Relaxed structures from a DFT study of RuCpEt(CO)2 adsorbed on bare RuO2(110)

They can include metastable forms and reference structures, such as a clean host or a free molecule. Learned potentials proposed many of the starting structures, and made any amorphous part.

A slab (C9H10O74Ru37, net moment 10.2 μB), relaxed in r2SCAN+rVV10 with the first 36 atoms held:
130
Lattice="11.253 0 0 -4.1649 10.4539 0 0 0 30" pbc="T T F"
O 0 0 5
O 8.683 1.742 5
O 6.114 3.484 5
O 3.544 5.227 5
O 0.975 6.969 5
O -1.594 8.711 5
O 2.367 0.725 6.229
Ru 4.341 0.871 6.229
Ru 9.967 0.871 6.229
O 6.316 1.017 6.229
O -0.202 2.467 6.229
Ru 1.772 2.613 6.229
Ru 7.398 2.613 6.229
O 3.747 2.759 6.229
O 8.481 4.21 6.229
Ru -0.797 4.356 6.229
Ru 4.829 4.356 6.229
O 1.177 4.501 6.229
O 5.911 5.952 6.229
Ru 2.26 6.098 6.229
Ru 7.886 6.098 6.229
O -1.392 6.244 6.229
O 3.342 7.694 6.229
Ru -0.31 7.84 6.229
Ru 5.316 7.84 6.229
O 7.29 7.986 6.229
O 0.773 9.436 6.229
Ru -2.879 9.582 6.229
Ru 2.747 9.582 6.229
O 4.721 9.728 6.229
O 0 0 7.457
O 8.683 1.742 7.457
O 6.114 3.484 7.457
O 3.544 5.227 7.457
O 0.975 6.969 7.457
O -1.594 8.711 7.457
O 4.341 0.871 8.099
O 1.774 2.612 8.099
O -0.799 4.357 8.103
O 7.885 6.1 8.108
O 5.317 7.841 8.106
O 2.749 9.582 8.102
Ru 5.626 0.001 9.32
Ru 3.058 1.742 9.324
Ru 0.488 3.484 9.321
Ru 9.166 5.23 9.334
Ru 6.6 6.971 9.338
Ru 4.037 8.708 9.331
Ru 0 0.002 9.415
O 1.975 0.147 9.378
O 6.709 1.597 9.378
Ru 8.684 1.742 9.414
O -0.595 1.889 9.375
O 4.139 3.339 9.379
Ru 6.113 3.485 9.416
O 8.087 3.631 9.38
O 1.571 5.081 9.376
Ru 3.544 5.227 9.416
O 5.518 5.374 9.379
O -1 6.824 9.382
Ru 0.976 6.969 9.412
O 2.951 7.115 9.377
O 7.684 8.567 9.381
Ru -1.595 8.713 9.414
O 0.38 8.858 9.377
O 5.115 10.308 9.378
O 4.342 0.872 10.566
O 1.773 2.614 10.565
O -0.79 4.349 10.557
O 7.878 6.098 10.576
O 5.318 7.842 10.585
O 2.745 9.586 10.555
O -0.002 0.009 11.343
O 8.686 1.74 11.341
O 6.107 3.482 11.342
O 3.542 5.228 11.344
O 0.984 6.971 11.339
O -1.592 8.722 11.339
Ru 4.341 0.878 12.417
Ru 1.775 2.615 12.416
Ru -0.791 4.353 12.412
Ru 2.739 9.591 12.403
O 8.501 4.22 12.54
Ru 7.9 6.099 12.454
O -1.379 6.222 12.533
Ru 5.305 7.846 12.457
O 2.379 0.744 12.629
O 6.303 1.007 12.626
O -0.185 2.482 12.625
Ru 7.404 2.621 12.648
O 3.736 2.747 12.627
O 1.171 4.483 12.626
O 5.928 5.973 12.591
O 3.334 7.724 12.576
Ru -0.304 7.835 12.639
O 7.276 7.977 12.579
O 0.781 9.459 12.625
Ru -2.889 9.58 12.642
O 4.692 9.726 12.586
Ru 9.962 0.873 12.664
Ru 4.834 4.37 12.658
Ru 2.263 6.103 12.664
O 8.689 1.757 13.781
O 6.129 3.506 13.775
O 3.553 5.245 13.783
O 0.969 6.966 13.781
O -1.602 8.691 13.764
O 7.078 10.445 13.784
H 8.453 6.747 14.347
H -1.609 4.35 14.661
H 7.374 5.273 14.684
O 5.167 7.87 14.701
C 8.181 5.922 15.037
C -1.849 5.116 15.426
C 6.004 7.569 15.457
H -0.964 5.736 15.571
H -2.927 9.881 15.775
H -1.059 8 16.064
H 9.226 4.535 16.334
Ru 7.365 7.175 16.604
C -2.836 9.203 16.611
C -1.846 8.204 16.774
C 6.493 5.653 17.238
O 5.962 4.726 17.655
C 7.541 9.14 17.743
H 6.683 9.773 17.912
C -2.107 7.502 17.983
H -1.52 6.695 18.392
C 7.988 8.094 18.586
H 7.535 7.793 19.517

A slab (C9H10O74Ru37, net moment 8.9 μB), relaxed in r2SCAN+rVV10 with the first 36 atoms held:
130
Lattice="11.253 0 0 -4.1649 10.4539 0 0 0 30" pbc="T T F"
O 0 0 5
O 8.683 1.742 5
O 6.114 3.484 5
O 3.544 5.227 5
O 0.975 6.969 5
O -1.594 8.711 5
O 2.367 0.725 6.229
Ru 4.341 0.871 6.229
Ru 9.967 0.871 6.229
O 6.316 1.017 6.229
O -0.202 2.467 6.229
Ru 1.772 2.613 6.229
Ru 7.398 2.613 6.229
O 3.747 2.759 6.229
O 8.481 4.21 6.229
Ru -0.797 4.356 6.229
Ru 4.829 4.356 6.229
O 1.177 4.501 6.229
O 5.911 5.952 6.229
Ru 2.26 6.098 6.229
Ru 7.886 6.098 6.229
O -1.392 6.244 6.229
O 3.342 7.694 6.229
Ru -0.31 7.84 6.229
Ru 5.316 7.84 6.229
O 7.29 7.986 6.229
O 0.773 9.436 6.229
Ru -2.879 9.582 6.229
Ru 2.747 9.582 6.229
O 4.721 9.728 6.229
O 0 0 7.457
O 8.683 1.742 7.457
O 6.114 3.484 7.457
O 3.544 5.227 7.457
O 0.975 6.969 7.457
O -1.594 8.711 7.457
O 4.336 0.859 8.101
O 1.769 2.598 8.099
O -0.81 4.344 8.102
O 7.874 6.089 8.106
O 5.307 7.826 8.105
O 2.74 9.574 8.101
Ru 3.054 1.732 9.327
Ru 0.485 3.474 9.318
Ru 9.155 5.225 9.333
Ru 6.601 6.959 9.339
Ru 4.025 8.706 9.326
Ru 1.456 10.444 9.329
O 1.971 0.135 9.398
O 6.701 1.586 9.37
Ru 8.676 1.73 9.399
O -0.599 1.876 9.395
O 4.131 3.33 9.369
Ru 6.103 3.475 9.417
O 8.079 3.623 9.394
O 1.564 5.072 9.365
Ru 3.537 5.215 9.413
O 5.514 5.364 9.402
O -1.007 6.814 9.358
Ru 0.965 6.958 9.414
O 2.941 7.107 9.399
O 7.68 8.556 9.368
Ru -1.601 8.699 9.417
O 0.373 8.848 9.389
O 5.112 10.297 9.367
Ru 7.084 10.441 9.422
O -0.785 4.361 10.538
O 4.343 0.866 10.575
O 1.775 2.61 10.563
O 7.899 6.132 10.597
O 5.317 7.848 10.562
O 2.744 9.583 10.574
O 8.659 1.662 11.321
O 6.066 3.438 11.336
O 0.925 6.93 11.345
O 3.482 5.183 11.36
O -1.617 8.654 11.351
O 7.083 10.382 11.369
Ru 4.322 0.832 12.426
Ru 1.778 2.572 12.417
O 8.477 4.144 12.376
Ru -0.818 4.303 12.383
Ru 5.286 7.816 12.414
Ru 2.722 9.55 12.427
O -0.197 2.428 12.532
Ru 7.418 2.545 12.515
O 5.855 5.941 12.48
Ru 7.834 6.024 12.481
O 2.375 0.697 12.625
Ru 9.987 0.82 12.625
Ru 4.778 4.377 12.587
O 3.319 7.691 12.615
O 0.758 9.416 12.616
O 6.287 0.979 12.676
O 3.749 2.721 12.671
O 1.134 4.437 12.661
Ru 2.205 6.078 12.693
O -1.442 6.155 12.662
Ru -0.347 7.786 12.68
O 7.239 7.909 12.684
Ru -2.889 9.515 12.697
O 4.695 9.696 12.652
O 8.687 1.85 13.816
O 3.484 5.257 13.776
O 0.929 6.941 13.835
O -1.603 8.653 13.83
O -4.121 10.426 13.8
O 6.285 3.583 13.999
C 7.294 4.115 14.642
O 7.595 5.315 14.594
H 0.291 2.69 14.918
H -0.95 5.107 14.961
H 7.596 0.239 15.363
H 9.357 0.208 15.515
Ru 8.565 2.712 15.709
C -0.344 3.075 15.701
C -1.029 4.312 15.694
C 8.433 0.516 16.003
C 6.898 2.451 16.441
O 5.879 2.295 16.946
C -0.719 2.356 16.858
C 9.412 4.37 16.873
H -0.374 1.367 17.114
H 8.789 5.201 17.163
H 4.107 9.334 17.355
C 4.122 10.429 17.403
C 9.609 3.155 17.598
H 7.358 0.283 17.884
H 9.115 0.252 18.056
H 9.167 2.902 18.549

A slab (C9H10O74Ru37, net moment 10.2 μB), relaxed in r2SCAN+rVV10 with the first 36 atoms held:
130
Lattice="11.253 0 0 -4.1649 10.4539 0 0 0 30" pbc="T T F"
O 0 0 5
O 8.683 1.742 5
O 6.114 3.484 5
O 3.544 5.227 5
O 0.975 6.969 5
O -1.594 8.711 5
O 2.367 0.725 6.229
Ru 4.341 0.871 6.229
Ru 9.967 0.871 6.229
O 6.316 1.017 6.229
O -0.202 2.467 6.229
Ru 1.772 2.613 6.229
Ru 7.398 2.613 6.229
O 3.747 2.759 6.229
O 8.481 4.21 6.229
Ru -0.797 4.356 6.229
Ru 4.829 4.356 6.229
O 1.177 4.501 6.229
O 5.911 5.952 6.229
Ru 2.26 6.098 6.229
Ru 7.886 6.098 6.229
O -1.392 6.244 6.229
O 3.342 7.694 6.229
Ru -0.31 7.84 6.229
Ru 5.316 7.84 6.229
O 7.29 7.986 6.229
O 0.773 9.436 6.229
Ru -2.879 9.582 6.229
Ru 2.747 9.582 6.229
O 4.721 9.728 6.229
O 0 0 7.457
O 8.683 1.742 7.457
O 6.114 3.484 7.457
O 3.544 5.227 7.457
O 0.975 6.969 7.457
O -1.594 8.711 7.457
O 4.341 0.872 8.106
O 1.775 2.612 8.105
O -0.799 4.357 8.1
O 7.885 6.099 8.101
O 5.317 7.84 8.101
O 2.747 9.583 8.103
Ru 5.622 0.004 9.331
Ru 3.061 1.739 9.339
Ru 0.488 3.484 9.323
Ru -2.082 5.228 9.325
Ru 6.601 6.97 9.327
Ru 4.032 8.711 9.324
Ru 0 0 9.413
O 1.975 0.145 9.382
O 6.71 1.597 9.38
Ru 8.684 1.742 9.415
O -0.595 1.888 9.375
O 4.141 3.339 9.385
Ru 6.116 3.485 9.415
O 8.09 3.631 9.377
O 1.57 5.081 9.376
Ru 3.544 5.228 9.415
O 5.519 5.373 9.381
O -0.999 6.822 9.378
Ru 0.976 6.969 9.415
O 2.949 7.116 9.376
O 7.684 8.566 9.38
Ru -1.594 8.71 9.414
O 0.38 8.857 9.378
O 5.114 10.308 9.377
O 4.348 0.861 10.582
O 1.762 2.62 10.562
O -0.796 4.356 10.563
O 7.886 6.099 10.568
O 5.317 7.84 10.57
O 2.745 9.582 10.56
O 8.689 1.743 11.342
O 6.126 3.489 11.34
O 3.543 5.242 11.341
O 0.978 6.968 11.343
O -1.596 8.698 11.339
O 7.079 10.451 11.339
Ru 1.782 2.609 12.428
Ru -0.794 4.354 12.415
Ru 7.887 6.099 12.419
Ru 5.319 7.84 12.422
Ru 2.751 9.583 12.41
O 2.374 0.735 12.53
Ru 4.337 0.881 12.472
O 3.737 2.757 12.528
O 6.319 0.995 12.603
O -0.187 2.487 12.608
O 8.495 4.23 12.618
Ru 4.827 4.355 12.643
O 1.166 4.482 12.618
O 5.927 5.97 12.625
O -1.403 6.223 12.615
O 3.356 7.713 12.622
O 7.28 7.969 12.624
O 0.788 9.453 12.609
Ru -2.877 9.587 12.643
O 4.711 9.712 12.624
Ru 9.976 0.876 12.661
Ru 7.402 2.612 12.654
Ru 2.258 6.096 12.667
Ru -0.307 7.838 12.653
O 0.013 0.013 13.773
O 8.698 1.754 13.784
O 6.1 3.462 13.766
O 3.541 5.22 13.775
O 0.972 6.967 13.787
O -1.589 8.716 13.768
H 4.69 1.397 14.387
H 2.016 2.055 14.467
H 3.488 0.08 14.9
H 1.5 9.017 14.858
H 7.678 0.419 15.093
C 3.886 1.077 15.098
C 2.812 2.125 15.256
H 3.202 3.142 15.262
C 1.925 9.418 15.768
C 2.96 10.387 15.888
H 2.23 1.963 16.165
Ru 5.233 0.831 16.783
C 5.565 2.666 16.796
O 5.81 3.785 16.864
C 1.483 9.057 17.063
C 7.334 0.158 17.288
H 0.715 8.333 17.287
H 8.06 0.834 17.713
C 3.825 1.042 17.971
C 2.262 9.8 18.011
O 2.987 1.133 18.754
H 2.177 9.743 19.085

A slab (C9H10O74Ru37, net moment 3.3 μB), relaxed in rev-vdW-DF2 with the first 36 atoms held:
130
Lattice="11.316 0 0 -4.1882 10.5124 0 0 0 30.168" pbc="T T F"
O 0 0 5.028
O 8.732 1.752 5.028
O 6.148 3.503 5.028
O 3.564 5.256 5.028
O 0.981 7.008 5.028
O -1.603 8.76 5.028
O 2.38 0.729 6.264
Ru 4.365 0.876 6.264
Ru 10.023 0.876 6.264
O 6.351 1.023 6.264
O -0.203 2.481 6.264
Ru 1.782 2.628 6.264
Ru 7.439 2.628 6.264
O 3.768 2.775 6.264
O 8.528 4.234 6.264
Ru -0.802 4.38 6.264
Ru 4.856 4.38 6.264
O 1.184 4.526 6.264
O 5.944 5.985 6.264
Ru 2.273 6.132 6.264
Ru 7.93 6.132 6.264
O -1.4 6.279 6.264
O 3.361 7.737 6.264
Ru -0.312 7.884 6.264
Ru 5.346 7.884 6.264
O 7.331 8.031 6.264
O 0.777 9.489 6.264
Ru -2.895 9.636 6.264
Ru 2.762 9.636 6.264
O 4.747 9.783 6.264
O 0 0 7.499
O 8.732 1.752 7.499
O 6.148 3.503 7.499
O 3.564 5.256 7.499
O 0.981 7.008 7.499
O -1.603 8.76 7.499
O 4.367 0.878 8.156
O 1.784 2.625 8.156
O -0.802 4.382 8.159
O 7.928 6.132 8.163
O 5.347 7.887 8.162
O 2.764 9.634 8.159
Ru 0 0.001 9.449
Ru 5.658 0.001 9.37
O 1.982 0.139 9.429
O 6.753 1.613 9.43
Ru 3.075 1.751 9.373
O -0.604 1.892 9.426
O 4.166 3.366 9.43
Ru 0.492 3.503 9.369
O 8.129 3.642 9.431
O 1.586 5.115 9.426
Ru 9.218 5.258 9.378
O 5.543 5.398 9.429
O -1.001 6.869 9.43
Ru 0.982 7.007 9.447
Ru 6.637 7.01 9.381
O 2.964 7.147 9.427
O 7.733 8.62 9.43
Ru 4.059 8.758 9.377
O 0.376 8.9 9.428
O 5.147 10.374 9.428
Ru 8.732 1.752 9.464
Ru 6.147 3.505 9.45
Ru 3.564 5.256 9.465
Ru -1.603 8.761 9.463
O 4.365 0.875 10.601
O 1.785 2.63 10.599
O -0.795 4.37 10.592
O 7.923 6.133 10.605
O 5.346 7.885 10.62
O 2.763 9.642 10.593
O 11.312 0.006 11.38
O 8.733 1.749 11.398
O 6.142 3.504 11.382
O 3.565 5.258 11.399
O 0.992 7.006 11.376
O -1.602 8.767 11.396
Ru 4.364 0.878 12.477
Ru 1.786 2.633 12.476
Ru -0.803 4.376 12.474
Ru 7.948 6.134 12.505
Ru 5.335 7.883 12.514
Ru 2.761 9.644 12.465
O 2.389 0.755 12.628
O 6.332 1.009 12.632
O -0.178 2.496 12.631
O 3.759 2.754 12.634
O 8.542 4.25 12.565
O 1.164 4.508 12.632
O 5.972 6.005 12.614
O -1.387 6.254 12.556
O 3.353 7.771 12.601
O 7.311 8.019 12.604
O 0.795 9.51 12.626
O 4.729 9.767 12.609
Ru 10.045 0.86 12.702
Ru 7.427 2.646 12.689
Ru 4.879 4.38 12.698
Ru 2.247 6.154 12.704
Ru -0.287 7.867 12.681
Ru -2.92 9.643 12.685
O 8.739 1.764 13.747
O 3.565 5.268 13.744
O -1.609 8.743 13.749
O 6.164 3.526 13.862
O 0.967 7.003 13.882
O -4.186 10.509 13.879
H 8.466 6.737 14.39
H -1.552 4.402 14.665
H 7.423 5.23 14.782
O 5.218 7.876 14.771
C 8.232 5.904 15.104
C -1.83 5.133 15.469
C 6.053 7.563 15.538
H -0.959 5.779 15.641
H -3.053 9.925 15.865
H -1.101 8.088 16.042
H 9.325 4.5 16.355
Ru 7.429 7.169 16.686
C -2.901 9.23 16.69
C -1.872 8.254 16.79
C 6.57 5.638 17.343
O 6.047 4.704 17.778
C 7.588 9.12 17.862
C -2.063 7.518 18
H 6.716 9.729 18.083
H -1.43 6.716 18.369
C -3.213 8.067 18.665
H 7.698 7.733 19.617

A slab (C9H10O74Ru37, net moment 7.9 μB), relaxed in vdW-DF2 with the first 36 atoms held:
130
Lattice="11.6063 0 0 -4.2956 10.7821 0 0 0 30.942" pbc="T T F"
O 0 0 5.157
O 8.956 1.797 5.157
O 6.306 3.593 5.157
O 3.655 5.391 5.157
O 1.006 7.188 5.157
O -1.644 8.985 5.157
O 2.441 0.748 6.425
Ru 4.477 0.898 6.425
Ru 10.28 0.898 6.425
O 6.514 1.049 6.425
O -0.208 2.545 6.425
Ru 1.828 2.695 6.425
Ru 7.63 2.695 6.425
O 3.865 2.846 6.425
O 8.747 4.342 6.425
Ru -0.822 4.493 6.425
Ru 4.981 4.493 6.425
O 1.214 4.642 6.425
O 6.097 6.139 6.425
Ru 2.331 6.29 6.425
Ru 8.134 6.29 6.425
O -1.436 6.44 6.425
O 3.447 7.936 6.425
Ru -0.32 8.086 6.425
Ru 5.483 8.086 6.425
O 7.519 8.237 6.425
O 0.797 9.732 6.425
Ru -2.969 9.883 6.425
Ru 2.833 9.883 6.425
O 4.869 10.034 6.425
O 0 0 7.691
O 8.956 1.797 7.691
O 6.306 3.593 7.691
O 3.655 5.391 7.691
O 1.006 7.188 7.691
O -1.644 8.985 7.691
O 4.477 0.899 8.366
O 1.829 2.695 8.367
O -0.823 4.494 8.369
O 8.132 6.291 8.373
O 5.484 8.087 8.374
O 2.835 9.883 8.369
Ru 5.803 0.001 9.615
Ru 3.154 1.797 9.619
Ru 0.504 3.594 9.615
Ru 9.455 5.394 9.622
Ru 6.807 7.19 9.629
Ru 4.164 8.982 9.624
Ru 0 0.001 9.7
O 2.033 0.146 9.672
O 6.923 1.652 9.672
Ru 8.956 1.797 9.7
O -0.617 1.944 9.67
O 4.273 3.449 9.674
Ru 6.305 3.594 9.701
O 8.339 3.74 9.672
O 1.623 5.245 9.671
Ru 3.656 5.391 9.701
O 5.689 5.538 9.674
O -1.028 7.042 9.673
Ru 1.007 7.188 9.698
O 3.04 7.334 9.672
O 7.928 8.84 9.674
Ru -1.644 8.986 9.699
O 0.389 9.131 9.67
O 5.278 10.636 9.673
O 4.478 0.899 10.885
O 1.828 2.695 10.884
O -0.818 4.488 10.878
O 8.129 6.289 10.89
O 5.485 8.088 10.905
O 2.831 9.887 10.876
O -0.002 0.006 11.68
O 8.958 1.798 11.68
O 6.304 3.594 11.68
O 3.655 5.393 11.681
O 1.01 7.188 11.677
O -1.641 8.989 11.676
Ru 4.478 0.903 12.804
Ru 1.83 2.697 12.802
Ru -0.818 4.491 12.797
Ru 8.144 6.29 12.828
Ru 5.473 8.09 12.841
Ru 2.829 9.888 12.791
O 8.77 4.36 12.934
O -1.434 6.414 12.926
O 3.444 7.968 12.942
O 7.505 8.221 12.945
O 2.457 0.772 12.973
Ru 10.277 0.899 13.038
O 6.499 1.029 12.973
O -0.189 2.568 12.977
Ru 7.635 2.7 13.028
O 3.85 2.827 12.974
Ru 4.986 4.503 13.029
O 1.201 4.619 12.976
O 6.117 6.161 12.954
Ru 2.332 6.295 13.037
Ru -0.315 8.083 13.021
O 0.813 9.76 12.973
Ru -2.976 9.88 13.014
O 4.84 10.023 12.95
O -1.646 8.976 14.149
O 8.961 1.805 14.163
O 6.314 3.603 14.156
O 3.659 5.402 14.156
O 0.999 7.186 14.166
O 7.307 10.778 14.164
H 8.555 6.788 14.883
O 5.33 8.108 15.194
H -1.716 4.569 15.317
H 7.538 5.37 15.412
C 8.337 6.055 15.685
C 6.142 7.825 15.996
C -2.005 5.3 16.095
H -1.152 5.96 16.259
H -3.13 10.219 16.254
H -1.23 8.357 16.556
H 9.432 4.712 17
C -3.005 9.575 17.11
Ru 7.523 7.476 17.204
C -1.994 8.587 17.28
C 6.633 5.983 17.996
C 7.777 9.574 18.293
O 6.102 5.093 18.511
C -2.203 7.941 18.54
H 6.932 10.219 18.473
H -1.589 7.166 18.969
C -3.336 8.57 19.17
H 7.867 8.321 20.138
